Relaxed surfaces of CrCoMgO4 (P4122)

Miller indices refer to the conventional cell with roughly a = 5.8 Å, c = 8.2 Å. A slab's termination, or an adsorbate's site, needn't be the most stable one. Unless it was free, the lattice is the bulk crystal's, which may come from another functional.

A (110) slab with CO added as an adsorbate (1 C, 8 Co, 8 Cr, 8 Mg and 33 O atoms), relaxed in r2SCAN with the first 15 atoms held:
58
Lattice="0 8.1913 0 -8.2136 0 0 0 0 22.4772" pbc="T T F"
O -4.952 0.119 6.793
O -3.069 2.004 6.754
O -0.902 4.143 6.805
O -7.349 5.925 6.886
Cr -5.089 1.995 7.019
Mg -0.967 2.034 7.046
O -5.166 3.978 7.006
Co -7.178 4.103 7.044
Mg -3.014 4.08 7.028
Co -0.941 6.094 7.032
O -2.87 6.16 6.981
O -1.08 8.1 7.049
Cr -3.069 8.185 6.999
O -7.114 2.177 7.071
Mg -6.167 7.174 7.781
O -5.246 2.128 8.903
O -7.089 3.92 8.915
O -1.092 6.277 8.914
O -2.904 8.148 8.891
O -7.278 0.09 9.035
O -0.842 1.881 9.022
Co -7.163 2.013 9.004
Cr -5.146 4.123 9.006
O -3.176 4.225 9.043
Cr -3.059 6.173 8.985
Co -0.977 8.174 8.98
O -5.047 6.103 9.068
Mg -4.082 1.053 10.003
Mg -8.208 5.075 9.992
O -0.945 0.05 10.906
O -7.289 1.922 10.941
O -3.174 6.06 10.943
Cr -1.044 2.037 10.978
Co -3.052 4.137 10.988
O -4.948 4.27 10.958
Co -5.085 6.165 10.994
Cr -7.172 8.163 10.989
O -2.985 2.23 11.068
O -1.132 4.023 11.132
O -7.01 6.189 11.076
O -5.202 8.06 11.066
Mg -2.063 7.17 12.18
Co -5.058 0.041 12.947
Co -3.088 2.026 12.935
Mg -7.126 2.063 12.939
O -3.03 3.954 12.919
Mg -5.089 4.108 12.929
O -5.195 6.232 12.929
O -1.073 2.144 12.979
Cr -7.184 6.145 12.962
O -6.983 8.172 12.996
O -3.252 0.208 13.095
Cr -1.029 4.124 13.087
O -5.017 1.993 13.174
O -7.176 4.141 13.232
O -0.846 6.034 13.153
C -1.118 4.183 15.148
O -1.149 4.283 16.273

A (110) slab with CO added as an adsorbate (1 C, 8 Co, 8 Cr, 8 Mg and 33 O atoms), relaxed in r2SCAN with the first 15 atoms held:
58
Lattice="0 8.1913 0 -8.2136 0 0 0 0 22.4772" pbc="T T F"
O -4.952 0.119 6.793
O -3.069 2.004 6.754
O -0.902 4.143 6.805
O -7.349 5.925 6.886
Cr -5.089 1.995 7.019
Mg -0.967 2.034 7.046
O -5.166 3.978 7.006
Co -7.178 4.103 7.044
Mg -3.014 4.08 7.028
Co -0.941 6.094 7.032
O -2.87 6.16 6.981
O -1.08 8.1 7.049
Cr -3.069 8.185 6.999
O -7.114 2.177 7.071
Mg -6.167 7.174 7.781
O -5.242 2.125 8.905
O -7.086 3.917 8.913
O -1.096 6.28 8.911
O -2.908 8.151 8.893
O -7.282 0.089 9.032
O -0.846 1.879 9.018
Co -7.162 2.012 9.002
Cr -5.144 4.12 9.006
O -3.179 4.217 9.047
Cr -3.063 6.173 8.985
Co -0.98 8.174 8.979
O -5.05 6.099 9.066
Mg -4.058 1.083 10.032
Mg -8.188 5.097 9.966
O -0.94 0.049 10.908
O -7.283 1.928 10.938
O -3.171 6.061 10.939
Cr -1.039 2.031 10.975
Co -3.055 4.131 10.996
O -4.947 4.275 10.961
Co -5.083 6.172 10.991
O -5.202 8.065 11.049
Cr -7.168 8.171 10.984
O -1.139 4.03 11.077
O -7.012 6.195 11.083
O -2.991 2.214 11.17
Mg -2.06 7.173 12.182
Co -5.044 0.077 12.923
Mg -7.113 2.081 12.939
O -2.998 4.012 12.928
Mg -5.078 4.131 12.924
O -5.187 6.255 12.924
O -6.973 0.003 12.99
O -1.052 2.2 12.963
Cr -0.965 4.187 12.953
Cr -7.17 6.176 12.974
O -3.245 0.21 13.092
Co -3.035 2.089 13.1
O -5.028 2.013 13.161
O -7.174 4.161 13.22
O -0.84 6.055 13.188
C -2.972 1.979 14.858
O -2.925 1.851 15.985

A (110) slab with H2O added as an adsorbate (8 Co, 8 Cr, 2 H, 8 Mg and 33 O atoms), relaxed in r2SCAN with the first 15 atoms held:
59
Lattice="0 8.1913 0 -8.2136 0 0 0 0 22.4772" pbc="T T F"
O -4.952 0.119 6.793
O -3.069 2.004 6.754
O -0.902 4.143 6.805
O -7.349 5.925 6.886
Cr -5.089 1.995 7.019
Mg -0.967 2.034 7.046
O -5.166 3.978 7.006
Co -7.178 4.103 7.044
Mg -3.014 4.08 7.028
Co -0.941 6.094 7.032
O -2.87 6.16 6.981
O -1.08 8.1 7.049
Cr -3.069 8.185 6.999
O -7.114 2.177 7.071
Mg -6.167 7.174 7.781
O -5.245 2.127 8.903
O -7.087 3.918 8.914
O -1.093 6.277 8.913
O -2.904 8.148 8.891
O -7.279 0.089 9.037
O -0.842 1.881 9.022
Co -7.162 2.012 9.004
Cr -5.145 4.122 9.006
O -3.176 4.226 9.042
Cr -3.061 6.173 8.986
Co -0.977 8.174 8.981
O -5.048 6.103 9.07
Mg -4.082 1.051 10.007
Mg -8.206 5.075 9.981
O -0.944 0.049 10.907
O -7.289 1.923 10.942
O -3.174 6.06 10.946
Cr -1.044 2.034 10.98
Co -3.057 4.135 10.987
O -4.952 4.269 10.958
Co -5.087 6.164 10.997
Cr -7.172 8.163 10.991
O -2.985 2.228 11.073
O -1.135 4.028 11.124
O -7.018 6.186 11.081
O -5.204 8.059 11.068
Mg -2.057 7.17 12.19
Co -5.056 0.043 12.948
Co -3.083 2.034 12.942
Mg -7.12 2.068 12.937
O -3.029 3.96 12.915
Mg -5.081 4.108 12.931
O -5.198 6.236 12.931
O -1.068 2.152 12.98
Cr -7.184 6.147 12.969
O -6.982 8.175 13
O -3.25 0.211 13.099
Cr -1.025 4.127 13.06
O -5.015 1.991 13.178
O -0.854 6.057 13.223
O -7.163 4.142 13.259
H -1.193 5.257 15.086
O -1.183 4.285 15.189
H -0.299 4.08 15.522

A (110) slab with H2O added as an adsorbate (8 Co, 8 Cr, 2 H, 8 Mg and 33 O atoms), relaxed in r2SCAN with the first 15 atoms held:
59
Lattice="0 8.1913 0 -8.2136 0 0 0 0 22.4772" pbc="T T F"
O -4.952 0.119 6.793
O -3.069 2.004 6.754
O -0.902 4.143 6.805
O -7.349 5.925 6.886
Cr -5.089 1.995 7.019
Mg -0.967 2.034 7.046
O -5.166 3.978 7.006
Co -7.178 4.103 7.044
Mg -3.014 4.08 7.028
Co -0.941 6.094 7.032
O -2.87 6.16 6.981
O -1.08 8.1 7.049
Cr -3.069 8.185 6.999
O -7.114 2.177 7.071
Mg -6.167 7.174 7.781
O -5.245 2.131 8.902
O -7.09 3.918 8.914
O -1.093 6.276 8.915
O -2.903 8.149 8.893
O -7.276 0.087 9.037
O -0.84 1.879 9.019
Co -7.16 2.01 9.003
Cr -5.15 4.126 9.011
O -3.183 4.226 9.043
Cr -3.066 6.174 8.98
Co -0.973 8.172 8.979
O -5.056 6.104 9.072
Mg -4.08 1.066 10.001
Mg -8.151 5.118 9.994
O -0.938 0.057 10.908
O -7.283 1.927 10.934
O -3.175 6.059 10.935
Cr -1.026 2.038 10.963
Co -3.056 4.142 10.983
O -4.949 4.272 10.97
Co -5.096 6.171 11.008
Cr -7.155 8.156 11.002
O -2.971 2.235 11.069
O -1.137 4.059 11.099
O -7.021 6.209 11.129
O -5.185 8.069 11.073
Mg -2.109 7.211 12.12
Mg -7.082 2.078 12.938
Co -3.068 2.052 12.939
O -3.001 3.967 12.922
O -5.155 6.254 12.928
O -6.948 0.028 13.001
Co -5.03 0.066 12.954
O -1.047 2.175 12.97
Mg -5.084 4.132 12.957
Cr -0.962 4.091 12.979
O -3.222 0.231 13.11
O -4.984 2.013 13.172
O -7.209 4.113 13.184
Cr -7.092 6.203 13.164
O -0.952 6.095 13.273
H -0.892 6.306 14.225
O -7.261 6.209 15.046
H -7.003 7.037 15.457

A (110) slab with H2O added as an adsorbate (8 Co, 8 Cr, 2 H, 8 Mg and 33 O atoms), relaxed in r2SCAN with the first 15 atoms held:
59
Lattice="0 8.1913 0 -8.2136 0 0 0 0 22.4772" pbc="T T F"
O -4.952 0.119 6.793
O -3.069 2.004 6.754
O -0.902 4.143 6.805
O -7.349 5.925 6.886
Cr -5.089 1.995 7.019
Mg -0.967 2.034 7.046
O -5.166 3.978 7.006
Co -7.178 4.103 7.044
Mg -3.014 4.08 7.028
Co -0.941 6.094 7.032
O -2.87 6.16 6.981
O -1.08 8.1 7.049
Cr -3.069 8.185 6.999
O -7.114 2.177 7.071
Mg -6.167 7.174 7.781
O -5.245 2.128 8.903
O -7.088 3.918 8.914
O -1.093 6.277 8.913
O -2.904 8.148 8.891
O -7.278 0.089 9.037
O -0.841 1.88 9.022
Co -7.162 2.012 9.004
Cr -5.146 4.123 9.006
O -3.178 4.225 9.041
Cr -3.06 6.173 8.985
Co -0.977 8.173 8.981
O -5.048 6.103 9.07
Mg -4.082 1.053 10.004
Mg -8.205 5.077 9.983
O -0.944 0.048 10.907
O -7.288 1.923 10.941
O -3.174 6.06 10.944
Cr -1.043 2.036 10.979
Co -3.054 4.136 10.984
O -4.951 4.27 10.958
Co -5.086 6.165 10.996
Cr -7.171 8.164 10.991
O -2.984 2.228 11.071
O -1.134 4.025 11.117
O -7.017 6.187 11.081
O -5.203 8.06 11.067
Mg -2.057 7.17 12.188
Co -5.053 0.047 12.947
Co -3.08 2.034 12.94
Mg -7.122 2.069 12.938
O -3.027 3.959 12.912
Mg -5.083 4.109 12.932
O -5.196 6.236 12.931
O -1.068 2.152 12.98
Cr -7.181 6.151 12.968
O -6.979 8.176 12.999
O -3.247 0.211 13.1
Cr -1.026 4.125 13.056
O -5.015 1.995 13.177
O -0.854 6.057 13.221
O -7.167 4.145 13.268
H -1.181 5.284 15.034
O -1.142 4.316 15.177
H -0.234 4.151 15.461

A (110) slab (8 Co, 8 Cr, 8 Mg and 32 O atoms), relaxed in r2SCAN with the first 15 atoms held:
56
Lattice="0 8.1913 0 -8.2136 0 0 0 0 22.4772" pbc="T T F"
O -4.952 0.119 6.793
O -3.069 2.004 6.754
O -0.902 4.143 6.805
O -7.349 5.925 6.886
Cr -5.089 1.995 7.019
Mg -0.967 2.034 7.046
O -5.166 3.978 7.006
Co -7.178 4.103 7.044
Mg -3.014 4.08 7.028
Co -0.941 6.094 7.032
O -2.87 6.16 6.981
O -1.08 8.1 7.049
Cr -3.069 8.185 6.999
O -7.114 2.177 7.071
Mg -6.167 7.174 7.781
O -5.244 2.128 8.903
O -7.088 3.917 8.914
O -1.094 6.277 8.912
O -2.904 8.149 8.891
O -7.278 0.086 9.04
O -0.84 1.876 9.022
Co -7.161 2.01 9.005
Cr -5.147 4.123 9.006
O -3.181 4.226 9.039
Cr -3.063 6.175 8.985
Co -0.977 8.171 8.982
O -5.051 6.104 9.071
Mg -4.081 1.053 10.007
Mg -8.188 5.094 9.975
O -0.945 0.043 10.911
O -7.287 1.922 10.943
O -3.171 6.062 10.942
Cr -1.041 2.025 10.976
Co -3.055 4.137 10.977
O -4.948 4.272 10.96
Co -5.084 6.168 11
Cr -7.169 8.164 10.998
O -2.981 2.23 11.067
O -1.138 4.02 11.079
O -7.011 6.19 11.091
O -5.2 8.062 11.07
Mg -2.062 7.164 12.201
Co -3.072 2.045 12.939
O -3.009 3.969 12.912
Mg -5.076 4.115 12.934
O -5.189 6.239 12.933
Co -5.047 0.055 12.95
Mg -7.122 2.07 12.952
O -1.062 2.171 12.977
Cr -0.984 4.153 12.964
Cr -7.177 6.155 12.982
O -6.975 8.179 13.003
O -3.241 0.224 13.096
O -5.009 2.004 13.174
O -7.181 4.145 13.228
O -0.847 6.029 13.188
